Relaxed surfaces of HgCd3Te4 (P-4m2)

Miller indices refer to the conventional cell with roughly a = 4.6 Å, c = 13.0 Å. A slab's termination, or an adsorbate's site, needn't be the most stable one. Unless it was free, the lattice is the bulk crystal's, which may come from another functional.

A (001) slab (3 Cd, 1 Hg and 4 Te atoms), relaxed in r2SCAN+rVV10 with the first 4 atoms held:
8
Lattice="4.6113 0 0 0 4.6113 0 0 0 25.7735" pbc="T T F"
Te 2.306 0 10.441
Cd 0 0 12.069
Te 0 2.306 13.697
Cd 2.306 2.306 15.325
Te 0 2.306 7.157
Cd 2.306 2.306 8.721
Te 2.306 0 16.998
Hg 0 0 18.684
